Relaxed structures from a DFT study of the fcc Cu(111) / 3 H atoms per nm² / fcc Cu(111) junction

They can include metastable forms and reference structures, such as a clean host or a free molecule. Learned potentials proposed many of the starting structures, and made any amorphous part.

The stack (Cu120H2), relaxed in r2SCAN under constraints:
122
Lattice="8.7588 0 0 -4.3794 7.5854 0 0 0 32" pbc="T T F"
Cu 2.92 0 6.5
Cu 7.299 0 6.5
Cu 0.73 1.264 6.5
Cu 5.109 1.264 6.5
Cu -1.46 2.528 6.5
Cu 2.92 2.528 6.5
Cu 0.73 3.793 6.5
Cu 5.109 3.793 6.5
Cu -1.46 5.057 6.5
Cu 2.92 5.057 6.5
Cu -3.65 6.321 6.5
Cu 0.73 6.321 6.5
Cu 1.46 0 8.564
Cu 5.839 0 8.564
Cu -0.73 1.264 8.564
Cu 3.65 1.264 8.564
Cu 1.46 2.528 8.564
Cu 5.839 2.528 8.564
Cu -0.73 3.793 8.564
Cu 3.65 3.793 8.564
Cu -2.92 5.057 8.564
Cu 1.46 5.057 8.564
Cu -0.73 6.321 8.564
Cu 3.65 6.321 8.564
Cu 0.008 0.002 10.62
Cu 2.198 1.263 10.622
Cu 6.578 1.265 10.619
Cu 0.008 2.53 10.626
Cu 4.386 2.529 10.619
Cu -2.183 3.793 10.622
Cu 2.197 3.793 10.626
Cu 0.008 5.056 10.626
Cu 4.386 5.056 10.619
Cu -2.18 6.321 10.619
Cu 2.198 6.323 10.622
Cu 0.008 7.584 10.62
Cu 7.315 0.007 12.688
Cu 0.743 1.266 12.687
Cu 5.122 1.264 12.674
Cu -1.448 2.53 12.688
Cu 2.93 2.528 12.688
Cu 0.742 3.793 12.695
Cu 5.114 3.793 12.686
Cu -1.448 5.056 12.688
Cu 2.93 5.058 12.688
Cu -3.637 6.322 12.674
Cu 0.743 6.32 12.687
Cu -1.444 7.579 12.688
Cu 1.488 0.022 14.745
Cu 3.635 1.261 14.747
Cu 5.862 2.554 14.745
Cu -2.897 5.032 14.745
Cu 3.635 6.325 14.747
Cu 1.488 7.564 14.745
Cu -0.708 1.279 14.758
Cu 1.471 2.532 14.77
Cu -0.713 3.793 14.771
Cu 3.646 3.793 14.758
Cu 1.471 5.054 14.77
Cu -0.708 6.307 14.758
H 5.123 1.264 15.808
H -3.636 6.322 15.808
Cu 0.017 2.533 16.847
Cu 2.201 3.793 16.846
Cu 0.017 5.054 16.847
Cu -0.001 0.023 16.872
Cu 2.195 1.279 16.859
Cu 6.611 1.261 16.869
Cu 4.384 2.555 16.872
Cu -2.158 3.793 16.859
Cu 4.384 5.032 16.872
Cu -2.147 6.326 16.869
Cu 2.195 6.307 16.859
Cu -0.001 7.564 16.872
Cu 2.932 0.007 18.929
Cu 0.744 1.266 18.93
Cu 5.125 1.265 18.942
Cu -1.442 2.528 18.929
Cu 2.935 2.531 18.929
Cu 0.745 3.794 18.922
Cu 5.133 3.794 18.931
Cu -1.442 5.059 18.929
Cu 2.935 5.056 18.929
Cu -3.634 6.322 18.943
Cu 0.744 6.321 18.93
Cu 2.932 7.58 18.929
Cu 1.48 0.003 20.997
Cu 5.86 -0.001 20.997
Cu -0.71 1.264 20.995
Cu 3.668 1.266 20.997
Cu 1.48 2.53 20.991
Cu 5.861 2.53 20.997
Cu -0.709 3.794 20.991
Cu 3.671 3.794 20.995
Cu -2.898 5.057 20.997
Cu 1.48 5.057 20.991
Cu -0.71 6.324 20.995
Cu 3.668 6.322 20.997
Cu 0.029 0.001 23.052
Cu 4.408 0.001 23.052
Cu 2.218 1.265 23.052
Cu 6.598 1.265 23.052
Cu 0.029 2.53 23.052
Cu 4.408 2.53 23.052
Cu -2.161 3.794 23.052
Cu 2.218 3.794 23.052
Cu 0.029 5.058 23.052
Cu 4.408 5.058 23.052
Cu -2.161 6.322 23.052
Cu 2.218 6.322 23.052
Cu 2.948 0.001 25.117
Cu 7.328 0.001 25.117
Cu 0.758 1.265 25.117
Cu 5.138 1.265 25.117
Cu -1.431 2.53 25.117
Cu 2.948 2.53 25.117
Cu 0.758 3.794 25.117
Cu 5.138 3.794 25.117
Cu -1.431 5.058 25.117
Cu 2.948 5.058 25.117
Cu -3.621 6.322 25.117
Cu 0.758 6.322 25.117

The stack (Cu120H2), relaxed in r2SCAN under constraints:
122
Lattice="8.7588 0 0 -4.3794 7.5854 0 0 0 32" pbc="T T F"
Cu 2.92 0 6.5
Cu 7.299 0 6.5
Cu 0.73 1.264 6.5
Cu 5.109 1.264 6.5
Cu -1.46 2.528 6.5
Cu 2.92 2.528 6.5
Cu 0.73 3.793 6.5
Cu 5.109 3.793 6.5
Cu -1.46 5.057 6.5
Cu 2.92 5.057 6.5
Cu -3.65 6.321 6.5
Cu 0.73 6.321 6.5
Cu 1.46 0 8.564
Cu 5.839 0 8.564
Cu -0.73 1.264 8.564
Cu 3.65 1.264 8.564
Cu 1.46 2.528 8.564
Cu 5.839 2.528 8.564
Cu -0.73 3.793 8.564
Cu 3.65 3.793 8.564
Cu -2.92 5.057 8.564
Cu 1.46 5.057 8.564
Cu -0.73 6.321 8.564
Cu 3.65 6.321 8.564
Cu 0.005 0 10.617
Cu 4.387 0 10.625
Cu 2.199 1.264 10.619
Cu 6.578 1.264 10.623
Cu 0.006 2.53 10.619
Cu 4.386 2.527 10.624
Cu -2.183 3.793 10.622
Cu 2.196 3.791 10.623
Cu 0.01 5.058 10.623
Cu 4.387 5.056 10.622
Cu -2.183 6.323 10.62
Cu 2.197 6.321 10.625
Cu 2.933 0.001 12.687
Cu 0.741 1.265 12.674
Cu 5.126 1.263 12.69
Cu -1.448 2.534 12.686
Cu 2.934 2.525 12.69
Cu 0.739 3.794 12.689
Cu 5.12 3.791 12.684
Cu -1.449 5.062 12.681
Cu 2.93 5.052 12.687
Cu -3.642 6.322 12.68
Cu 0.743 6.321 12.693
Cu 2.932 7.583 12.69
Cu 8.008 1.269 14.74
Cu 1.488 2.554 14.742
Cu -2.911 5.057 14.742
Cu -2.896 7.559 14.737
Cu 3.677 1.259 14.756
Cu 5.85 2.531 14.76
Cu -0.723 3.811 14.755
Cu 3.666 3.785 14.762
Cu 1.474 5.057 14.764
Cu -0.712 6.322 14.762
Cu 3.655 6.31 14.755
Cu 1.475 7.582 14.766
H 0.738 1.269 15.801
Cu 6.562 1.265 16.848
Cu 4.383 2.517 16.834
Cu -2.164 3.763 16.816
Cu 2.216 3.803 16.848
Cu 0.037 5.057 16.835
Cu 4.371 5.059 16.814
Cu -2.151 6.332 16.822
Cu 2.205 6.329 16.841
Cu 0.015 7.578 16.841
Cu 2.229 1.262 16.865
Cu 0.004 2.558 16.866
Cu 4.371 7.575 16.86
H -2.892 5.052 17.882
Cu 2.943 0.012 18.927
Cu 0.751 1.265 18.938
Cu 5.125 1.264 18.92
Cu -1.437 2.511 18.927
Cu 2.933 2.535 18.921
Cu 0.75 3.79 18.922
Cu 5.11 3.766 18.939
Cu -1.41 5.053 18.944
Cu 2.923 5.062 18.926
Cu -3.644 6.348 18.943
Cu 0.745 6.325 18.917
Cu 2.932 7.584 18.922
Cu 1.485 -0.001 20.998
Cu 5.86 0.001 20.989
Cu -0.708 1.26 20.999
Cu 3.672 1.268 20.994
Cu 1.482 2.53 20.996
Cu 5.863 2.528 20.992
Cu -0.709 3.787 20.994
Cu 3.667 3.796 20.992
Cu -2.899 5.056 21.004
Cu 1.476 5.058 20.991
Cu -0.709 6.325 20.991
Cu 3.668 6.32 20.994
Cu 0.028 0 23.052
Cu 4.408 0 23.052
Cu 2.218 1.264 23.052
Cu 6.598 1.264 23.052
Cu 0.028 2.528 23.052
Cu 4.408 2.528 23.052
Cu -2.161 3.793 23.052
Cu 2.218 3.793 23.052
Cu 0.028 5.057 23.052
Cu 4.408 5.057 23.052
Cu -2.161 6.321 23.052
Cu 2.218 6.321 23.052
Cu 2.948 0 25.117
Cu 7.327 0 25.117
Cu 0.758 1.264 25.117
Cu 5.138 1.264 25.117
Cu -1.431 2.528 25.117
Cu 2.948 2.528 25.117
Cu 0.758 3.793 25.117
Cu 5.138 3.793 25.117
Cu -1.431 5.057 25.117
Cu 2.948 5.057 25.117
Cu -3.621 6.321 25.117
Cu 0.758 6.321 25.117

The stack (Cu120H2), relaxed in r2SCAN under constraints:
122
Lattice="8.7588 0 0 -4.3794 7.5854 0 0 0 32" pbc="T T F"
Cu 2.92 0 6.5
Cu 7.299 0 6.5
Cu 0.73 1.264 6.5
Cu 5.109 1.264 6.5
Cu -1.46 2.528 6.5
Cu 2.92 2.528 6.5
Cu 0.73 3.793 6.5
Cu 5.109 3.793 6.5
Cu -1.46 5.057 6.5
Cu 2.92 5.057 6.5
Cu -3.65 6.321 6.5
Cu 0.73 6.321 6.5
Cu 1.46 0 8.564
Cu 5.839 0 8.564
Cu -0.73 1.264 8.564
Cu 3.65 1.264 8.564
Cu 1.46 2.528 8.564
Cu 5.839 2.528 8.564
Cu -0.73 3.793 8.564
Cu 3.65 3.793 8.564
Cu -2.92 5.057 8.564
Cu 1.46 5.057 8.564
Cu -0.73 6.321 8.564
Cu 3.65 6.321 8.564
Cu 4.386 -0.001 10.62
Cu 2.199 1.263 10.624
Cu 6.579 1.265 10.62
Cu 0.009 2.528 10.626
Cu 4.386 2.532 10.618
Cu -2.182 3.792 10.624
Cu 2.197 3.792 10.62
Cu 0.009 5.056 10.624
Cu 4.389 5.058 10.62
Cu -2.181 6.321 10.626
Cu 2.196 6.324 10.618
Cu -4.371 7.584 10.624
Cu 7.31 0.005 12.686
Cu 0.745 1.26 12.688
Cu 5.119 1.269 12.671
Cu -1.445 2.526 12.691
Cu 2.929 2.531 12.686
Cu 0.744 3.79 12.691
Cu 5.121 3.797 12.686
Cu -1.445 5.053 12.688
Cu 2.929 5.062 12.671
Cu -3.634 6.319 12.691
Cu 0.739 6.324 12.686
Cu -1.446 7.583 12.691
Cu 3.629 1.268 14.747
Cu 5.867 2.561 14.746
Cu 3.668 3.784 14.738
Cu 1.439 5.06 14.747
Cu 3.678 6.354 14.746
Cu 1.479 7.577 14.738
Cu -0.704 1.266 14.764
Cu 1.467 2.52 14.764
Cu -0.712 3.787 14.77
Cu -2.893 5.059 14.764
Cu -0.723 6.312 14.764
Cu -2.902 7.58 14.77
H 5.123 1.266 15.808
H 2.934 5.059 15.808
Cu 0.011 2.539 16.846
Cu -2.179 6.331 16.846
Cu 0.021 0.013 16.852
Cu 2.192 1.266 16.853
Cu 6.618 1.265 16.869
Cu 4.389 2.542 16.879
Cu -2.168 3.806 16.852
Cu 2.19 3.765 16.87
Cu 0.002 5.059 16.853
Cu 4.429 5.058 16.869
Cu 2.199 6.334 16.879
Cu 0 7.557 16.87
Cu 2.933 0.007 18.925
Cu 7.318 0.001 18.93
Cu 0.744 1.273 18.928
Cu 5.128 1.263 18.945
Cu -1.445 2.536 18.925
Cu 2.937 2.528 18.93
Cu 0.743 3.799 18.925
Cu 5.128 3.794 18.93
Cu -1.446 5.065 18.928
Cu 2.939 5.056 18.945
Cu -3.635 6.328 18.925
Cu 0.747 6.321 18.93
Cu 1.48 0.005 20.99
Cu 5.862 0.001 20.999
Cu -0.71 1.27 20.993
Cu 3.669 1.268 20.997
Cu 1.481 2.534 20.992
Cu 5.861 2.534 20.997
Cu -0.71 3.798 20.99
Cu 3.672 3.794 20.999
Cu -2.9 5.062 20.993
Cu 1.479 5.06 20.997
Cu -0.709 6.327 20.992
Cu 3.672 6.326 20.997
Cu 0.029 0.005 23.052
Cu 4.409 0.005 23.052
Cu 2.219 1.269 23.052
Cu 6.598 1.269 23.052
Cu 0.029 2.533 23.052
Cu 4.409 2.533 23.052
Cu -2.16 3.797 23.052
Cu 2.219 3.797 23.052
Cu 0.029 5.061 23.052
Cu 4.409 5.061 23.052
Cu -2.16 6.326 23.052
Cu 2.219 6.326 23.052
Cu 2.949 0.005 25.116
Cu 7.328 0.005 25.116
Cu 0.759 1.269 25.116
Cu 5.139 1.269 25.116
Cu -1.43 2.533 25.116
Cu 2.949 2.533 25.116
Cu 0.759 3.797 25.116
Cu 5.139 3.797 25.116
Cu -1.43 5.061 25.116
Cu 2.949 5.061 25.116
Cu -3.62 6.326 25.116
Cu 0.759 6.326 25.116

The stack (Cu120H2), relaxed in r2SCAN under constraints:
122
Lattice="8.7588 0 0 -4.3794 7.5854 0 0 0 32" pbc="T T F"
Cu 2.92 0 6.5
Cu 7.299 0 6.5
Cu 0.73 1.264 6.5
Cu 5.109 1.264 6.5
Cu -1.46 2.528 6.5
Cu 2.92 2.528 6.5
Cu 0.73 3.793 6.5
Cu 5.109 3.793 6.5
Cu -1.46 5.057 6.5
Cu 2.92 5.057 6.5
Cu -3.65 6.321 6.5
Cu 0.73 6.321 6.5
Cu 1.46 0 8.564
Cu 5.839 0 8.564
Cu -0.73 1.264 8.564
Cu 3.65 1.264 8.564
Cu 1.46 2.528 8.564
Cu 5.839 2.528 8.564
Cu -0.73 3.793 8.564
Cu 3.65 3.793 8.564
Cu -2.92 5.057 8.564
Cu 1.46 5.057 8.564
Cu -0.73 6.321 8.564
Cu 3.65 6.321 8.564
Cu 0.002 0.002 10.623
Cu 2.194 1.265 10.622
Cu 6.573 1.263 10.611
Cu 0.005 2.529 10.618
Cu 4.382 2.53 10.615
Cu -2.189 3.794 10.615
Cu 2.192 3.794 10.625
Cu 0.002 5.056 10.623
Cu 4.381 5.059 10.624
Cu -2.188 6.323 10.625
Cu 2.191 6.323 10.623
Cu 0.001 7.584 10.618
Cu 7.301 0.004 12.685
Cu 0.74 1.269 12.686
Cu 5.114 1.262 12.667
Cu -1.454 2.526 12.667
Cu 2.929 2.533 12.684
Cu 0.735 3.791 12.688
Cu 5.109 3.8 12.68
Cu -1.464 5.055 12.684
Cu 2.919 5.063 12.688
Cu -3.649 6.327 12.688
Cu 0.726 6.318 12.685
Cu -1.455 7.583 12.688
Cu -0.698 1.241 14.738
Cu 3.625 1.262 14.74
Cu 5.823 2.558 14.712
Cu -0.713 3.814 14.739
Cu 1.467 7.549 14.738
Cu 1.466 0.002 14.766
Cu 1.482 2.533 14.759
Cu 3.645 3.813 14.758
Cu 1.459 5.055 14.766
Cu 5.828 5.073 14.758
Cu -0.741 6.307 14.759
Cu 3.649 6.327 14.766
H 5.097 1.261 15.804
H -1.441 2.532 15.802
Cu 2.173 1.259 16.846
Cu 2.189 3.79 16.839
Cu 0.017 5.071 16.846
Cu 4.386 5.051 16.839
Cu -2.183 6.323 16.839
Cu 2.207 6.305 16.847
Cu 4.389 7.565 16.847
Cu 6.591 1.234 16.893
Cu 0.03 2.53 16.865
Cu 4.354 2.551 16.867
Cu -2.191 3.829 16.867
Cu -0.011 7.563 16.866
Cu 2.92 0.002 18.917
Cu 0.727 1.26 18.921
Cu 5.11 1.266 18.939
Cu -1.459 2.531 18.939
Cu 2.915 2.524 18.919
Cu 0.732 3.795 18.917
Cu 5.114 3.789 18.92
Cu -1.45 5.061 18.92
Cu 2.926 5.051 18.917
Cu -3.643 6.315 18.917
Cu 0.74 6.323 18.922
Cu 2.926 7.578 18.925
Cu 1.464 0 20.98
Cu 5.846 0 20.99
Cu -0.725 1.263 20.99
Cu 3.651 1.265 20.988
Cu 1.463 2.529 20.983
Cu 5.843 2.53 20.994
Cu -0.724 3.795 20.988
Cu 3.655 3.791 20.982
Cu -2.914 5.056 20.983
Cu 1.465 5.056 20.98
Cu -0.724 6.323 20.983
Cu 3.655 6.319 20.981
Cu 0.009 0.002 23.041
Cu 4.388 0.002 23.041
Cu 2.199 1.266 23.041
Cu 6.578 1.266 23.041
Cu 0.009 2.53 23.041
Cu 4.388 2.53 23.041
Cu -2.181 3.795 23.041
Cu 2.199 3.795 23.041
Cu 0.009 5.059 23.041
Cu 4.388 5.059 23.041
Cu -2.181 6.323 23.041
Cu 2.199 6.323 23.041
Cu 2.929 0.002 25.105
Cu 7.308 0.002 25.105
Cu 0.739 1.266 25.105
Cu 5.118 1.266 25.105
Cu -1.451 2.53 25.105
Cu 2.929 2.53 25.105
Cu 0.739 3.795 25.105
Cu 5.118 3.795 25.105
Cu -1.451 5.059 25.105
Cu 2.929 5.059 25.105
Cu -3.641 6.323 25.105
Cu 0.739 6.323 25.105

The stack (Cu120H2), relaxed in r2SCAN under constraints:
122
Lattice="8.7588 0 0 -4.3794 7.5854 0 0 0 32" pbc="T T F"
Cu 2.92 0 6.5
Cu 7.299 0 6.5
Cu 0.73 1.264 6.5
Cu 5.109 1.264 6.5
Cu -1.46 2.528 6.5
Cu 2.92 2.528 6.5
Cu 0.73 3.793 6.5
Cu 5.109 3.793 6.5
Cu -1.46 5.057 6.5
Cu 2.92 5.057 6.5
Cu -3.65 6.321 6.5
Cu 0.73 6.321 6.5
Cu 1.46 0 8.564
Cu 5.839 0 8.564
Cu -0.73 1.264 8.564
Cu 3.65 1.264 8.564
Cu 1.46 2.528 8.564
Cu 5.839 2.528 8.564
Cu -0.73 3.793 8.564
Cu 3.65 3.793 8.564
Cu -2.92 5.057 8.564
Cu 1.46 5.057 8.564
Cu -0.73 6.321 8.564
Cu 3.65 6.321 8.564
Cu 0.012 0.001 10.62
Cu 4.389 0.001 10.616
Cu 2.197 1.267 10.619
Cu 6.577 1.265 10.622
Cu 0.007 2.529 10.625
Cu 4.386 2.529 10.622
Cu -2.182 3.793 10.625
Cu 2.197 3.794 10.625
Cu 0.006 5.057 10.622
Cu 4.387 5.057 10.625
Cu -2.182 6.32 10.62
Cu 2.198 6.322 10.622
Cu 2.934 0.001 12.673
Cu 7.319 0.001 12.681
Cu 0.744 1.269 12.689
Cu 5.124 1.264 12.682
Cu -1.448 2.528 12.69
Cu 2.928 2.531 12.689
Cu 0.739 3.797 12.69
Cu 5.119 3.791 12.69
Cu -1.451 5.056 12.689
Cu 2.931 5.059 12.69
Cu -3.635 6.319 12.689
Cu 0.745 6.323 12.682
Cu 1.446 0.002 14.74
Cu 5.871 0.002 14.738
Cu 3.68 1.296 14.739
Cu -0.7 6.293 14.739
Cu -0.712 1.267 14.761
Cu 1.466 2.544 14.761
Cu 5.852 2.528 14.761
Cu -0.723 3.789 14.763
Cu 3.656 3.799 14.763
Cu 5.845 5.045 14.761
Cu 1.472 5.06 14.761
Cu 3.667 6.322 14.761
H 2.927 0.002 15.796
Cu 0.016 0.002 16.841
Cu 4.397 0.002 16.837
Cu 6.597 1.296 16.817
Cu 0.016 2.522 16.841
Cu 4.396 2.56 16.841
Cu -2.174 3.794 16.843
Cu 2.206 3.795 16.843
Cu 0.016 5.029 16.841
Cu 4.396 5.067 16.841
Cu 2.217 6.294 16.817
Cu 2.195 1.296 16.868
Cu -2.185 6.293 16.868
H 5.867 0.002 17.891
Cu 2.921 0.002 18.943
Cu 7.345 0.002 18.947
Cu 0.745 1.268 18.922
Cu 5.11 1.296 18.942
Cu -1.435 2.544 18.923
Cu 2.939 2.53 18.924
Cu 0.753 3.79 18.921
Cu 5.133 3.8 18.921
Cu 2.944 5.046 18.923
Cu -1.441 5.06 18.924
Cu -3.635 6.322 18.922
Cu 0.731 6.294 18.942
Cu 1.475 0.003 20.999
Cu 5.86 0.003 21.006
Cu -0.708 1.271 20.993
Cu 3.669 1.266 20.999
Cu 1.483 2.53 20.993
Cu 5.865 2.533 20.992
Cu -0.705 3.798 20.993
Cu 3.674 3.793 20.993
Cu -2.897 5.06 20.993
Cu 1.485 5.058 20.992
Cu -0.71 6.325 20.999
Cu 3.671 6.32 20.993
Cu 0.029 0.003 23.053
Cu 4.409 0.003 23.053
Cu 2.219 1.267 23.053
Cu 6.599 1.267 23.053
Cu 0.029 2.531 23.053
Cu 4.409 2.531 23.053
Cu -2.16 3.795 23.053
Cu 2.219 3.795 23.053
Cu 0.029 5.06 23.053
Cu 4.409 5.06 23.053
Cu -2.16 6.324 23.053
Cu 2.219 6.324 23.053
Cu 2.949 0.003 25.118
Cu 7.329 0.003 25.118
Cu 0.759 1.267 25.118
Cu 5.139 1.267 25.118
Cu -1.43 2.531 25.118
Cu 2.949 2.531 25.118
Cu 0.759 3.795 25.118
Cu 5.139 3.795 25.118
Cu -1.43 5.06 25.118
Cu 2.949 5.06 25.118
Cu -3.62 6.324 25.118
Cu 0.759 6.324 25.118

The stack (Cu120H2), relaxed in r2SCAN under constraints:
122
Lattice="8.7588 0 0 -4.3794 7.5854 0 0 0 32" pbc="T T F"
Cu 2.92 0 6.5
Cu 7.299 0 6.5
Cu 0.73 1.264 6.5
Cu 5.109 1.264 6.5
Cu -1.46 2.528 6.5
Cu 2.92 2.528 6.5
Cu 0.73 3.793 6.5
Cu 5.109 3.793 6.5
Cu -1.46 5.057 6.5
Cu 2.92 5.057 6.5
Cu -3.65 6.321 6.5
Cu 0.73 6.321 6.5
Cu 1.46 0 8.564
Cu 5.839 0 8.564
Cu -0.73 1.264 8.564
Cu 3.65 1.264 8.564
Cu 1.46 2.528 8.564
Cu 5.839 2.528 8.564
Cu -0.73 3.793 8.564
Cu 3.65 3.793 8.564
Cu -2.92 5.057 8.564
Cu 1.46 5.057 8.564
Cu -0.73 6.321 8.564
Cu 3.65 6.321 8.564
Cu 4.385 0.002 10.616
Cu 2.197 1.265 10.622
Cu 6.576 1.264 10.62
Cu 0.007 2.528 10.623
Cu 4.387 2.529 10.622
Cu -2.182 3.793 10.623
Cu 2.196 3.794 10.619
Cu 0.006 5.056 10.616
Cu 4.387 5.057 10.623
Cu -2.182 6.321 10.62
Cu 2.198 6.322 10.616
Cu -4.372 7.585 10.623
Cu 2.932 0.004 12.683
Cu 0.742 1.264 12.686
Cu 5.118 1.266 12.681
Cu -1.449 2.524 12.686
Cu 2.929 2.534 12.681
Cu 0.738 3.793 12.681
Cu 5.123 3.793 12.686
Cu -1.446 5.054 12.684
Cu 2.933 5.061 12.682
Cu -3.633 6.32 12.686
Cu 0.741 6.323 12.671
Cu 2.934 7.583 12.684
Cu 5.868 0.028 14.734
Cu 3.656 1.279 14.743
Cu 1.467 2.53 14.75
Cu -0.724 3.78 14.75
Cu 3.668 3.801 14.749
Cu 1.487 5.034 14.732
Cu -0.746 6.322 14.735
Cu 3.68 6.322 14.749
Cu 1.475 0.001 14.755
Cu -0.713 1.259 14.757
Cu 5.853 2.529 14.755
Cu -2.901 5.052 14.757
H 0.743 6.33 15.799
Cu 0.014 0.008 16.835
Cu 2.192 1.234 16.813
Cu 6.594 1.276 16.844
Cu 0.006 2.529 16.828
Cu 4.432 2.529 16.812
Cu -2.176 3.801 16.836
Cu 2.2 3.809 16.817
Cu 4.404 5.069 16.828
Cu -2.184 6.322 16.843
Cu 4.39 0.016 16.854
Cu 0.002 5.027 16.857
Cu 2.243 6.322 16.857
H 2.925 2.537 17.869
Cu 5.857 0.008 18.923
Cu 3.677 1.242 18.938
Cu -0.713 1.26 18.915
Cu 1.443 2.531 18.938
Cu 5.869 2.53 18.923
Cu -0.715 3.795 18.916
Cu 3.679 3.821 18.936
Cu -2.903 5.053 18.916
Cu 1.467 5.073 18.928
Cu -0.723 6.322 18.922
Cu 3.663 6.323 18.916
Cu -2.913 7.573 18.922
Cu 2.923 0.003 20.988
Cu 7.307 0.001 20.985
Cu 0.737 1.263 20.985
Cu 5.118 1.27 20.988
Cu -1.448 2.529 20.984
Cu 2.926 2.532 20.996
Cu 0.737 3.798 20.986
Cu 5.119 3.792 20.986
Cu -1.453 5.058 20.985
Cu 2.924 5.06 20.987
Cu -3.644 6.319 20.985
Cu 0.734 6.327 20.989
Cu 4.376 0.003 23.043
Cu 8.756 0.003 23.043
Cu 2.187 1.267 23.043
Cu 6.566 1.267 23.043
Cu -0.003 2.531 23.043
Cu 4.376 2.531 23.043
Cu 2.187 3.796 23.043
Cu 6.566 3.796 23.043
Cu -0.003 5.06 23.043
Cu 4.376 5.06 23.043
Cu -2.193 6.324 23.043
Cu 2.187 6.324 23.043
Cu 1.457 0.003 25.107
Cu 5.836 0.003 25.107
Cu 3.646 1.267 25.107
Cu 8.026 1.267 25.107
Cu 1.457 2.531 25.107
Cu 5.836 2.531 25.107
Cu -0.733 3.796 25.107
Cu 3.646 3.796 25.107
Cu 1.457 5.06 25.107
Cu 5.836 5.06 25.107
Cu -0.733 6.324 25.107
Cu 3.646 6.324 25.107

The stack (Cu120H2), relaxed in r2SCAN under constraints:
122
Lattice="8.7588 0 0 -4.3794 7.5854 0 0 0 32" pbc="T T F"
Cu 2.92 0 6.5
Cu 7.299 0 6.5
Cu 0.73 1.264 6.5
Cu 5.109 1.264 6.5
Cu -1.46 2.528 6.5
Cu 2.92 2.528 6.5
Cu 0.73 3.793 6.5
Cu 5.109 3.793 6.5
Cu -1.46 5.057 6.5
Cu 2.92 5.057 6.5
Cu -3.65 6.321 6.5
Cu 0.73 6.321 6.5
Cu 1.46 0 8.564
Cu 5.839 0 8.564
Cu -0.73 1.264 8.564
Cu 3.65 1.264 8.564
Cu 1.46 2.528 8.564
Cu 5.839 2.528 8.564
Cu -0.73 3.793 8.564
Cu 3.65 3.793 8.564
Cu -2.92 5.057 8.564
Cu 1.46 5.057 8.564
Cu -0.73 6.321 8.564
Cu 3.65 6.321 8.564
Cu 4.384 0.005 10.623
Cu 2.194 1.265 10.622
Cu 6.568 1.266 10.62
Cu -0.001 2.525 10.619
Cu 4.38 2.533 10.623
Cu -2.188 3.794 10.626
Cu 2.188 3.791 10.624
Cu 0.004 5.053 10.624
Cu 4.385 5.06 10.619
Cu -2.181 6.322 10.62
Cu 2.193 6.321 10.608
Cu -4.373 7.583 10.618
Cu 2.927 0.005 12.691
Cu 7.317 0.027 12.665
Cu 0.736 1.262 12.684
Cu 5.108 1.28 12.689
Cu -1.461 2.532 12.691
Cu 2.919 2.526 12.695
Cu 0.723 3.777 12.689
Cu 5.113 3.799 12.694
Cu 2.937 5.029 12.67
Cu -1.455 5.057 12.694
Cu -3.629 6.321 12.679
Cu 0.705 6.321 12.67
H 2.191 6.32 13.73
Cu 1.468 0.006 14.75
Cu 5.832 0.028 14.79
Cu -0.722 1.289 14.756
Cu 3.657 1.26 14.765
Cu 1.466 2.527 14.765
Cu 5.844 2.536 14.765
Cu -0.733 3.804 14.764
Cu 3.657 3.774 14.771
Cu 1.446 5.026 14.788
Cu -2.92 5.058 14.765
Cu -0.738 6.324 14.771
Cu 3.68 6.313 14.775
Cu 0.001 0.01 16.753
Cu 4.382 0 16.845
Cu 2.205 1.273 16.831
Cu 6.564 1.278 16.837
Cu 4.385 2.527 16.842
Cu 0.003 2.552 16.834
Cu -2.189 3.798 16.841
Cu 2.194 3.793 16.846
Cu 4.378 5.042 16.836
Cu 0 5.064 16.843
Cu -2.18 6.32 16.834
Cu 2.182 6.315 16.853
H -0.002 0.004 18.393
Cu 2.931 0.004 18.917
Cu 0.773 1.34 18.943
Cu 5.101 1.272 18.919
Cu -1.463 2.543 18.918
Cu 2.931 2.538 18.917
Cu 0.732 3.81 18.919
Cu 5.111 3.784 18.916
Cu -1.45 5.055 18.917
Cu 2.916 5.05 18.926
Cu -3.609 6.254 18.947
Cu 0.719 6.32 18.925
Cu 7.218 0.006 18.957
Cu 1.468 0.005 21.001
Cu 5.829 0.005 21.003
Cu -0.729 1.275 21.005
Cu 3.646 1.272 20.989
Cu 1.469 2.544 20.998
Cu 5.843 2.526 20.989
Cu -0.722 3.794 20.99
Cu 3.659 3.8 20.991
Cu -2.91 5.05 20.998
Cu 1.463 5.068 20.993
Cu -0.736 6.323 20.99
Cu 3.65 6.321 21.006
Cu 0.006 0.005 23.052
Cu 4.386 0.005 23.052
Cu 2.196 1.269 23.052
Cu 6.575 1.269 23.052
Cu 0.006 2.534 23.052
Cu 4.386 2.534 23.052
Cu -2.183 3.798 23.052
Cu 2.196 3.798 23.052
Cu 0.006 5.062 23.052
Cu 4.386 5.062 23.052
Cu -2.183 6.326 23.052
Cu 2.196 6.326 23.052
Cu 2.926 0.005 25.116
Cu 7.305 0.005 25.116
Cu 0.736 1.269 25.116
Cu 5.116 1.269 25.116
Cu -1.453 2.534 25.116
Cu 2.926 2.534 25.116
Cu 0.736 3.798 25.116
Cu 5.116 3.798 25.116
Cu -1.453 5.062 25.116
Cu 2.926 5.062 25.116
Cu -3.643 6.326 25.116
Cu 0.736 6.326 25.116
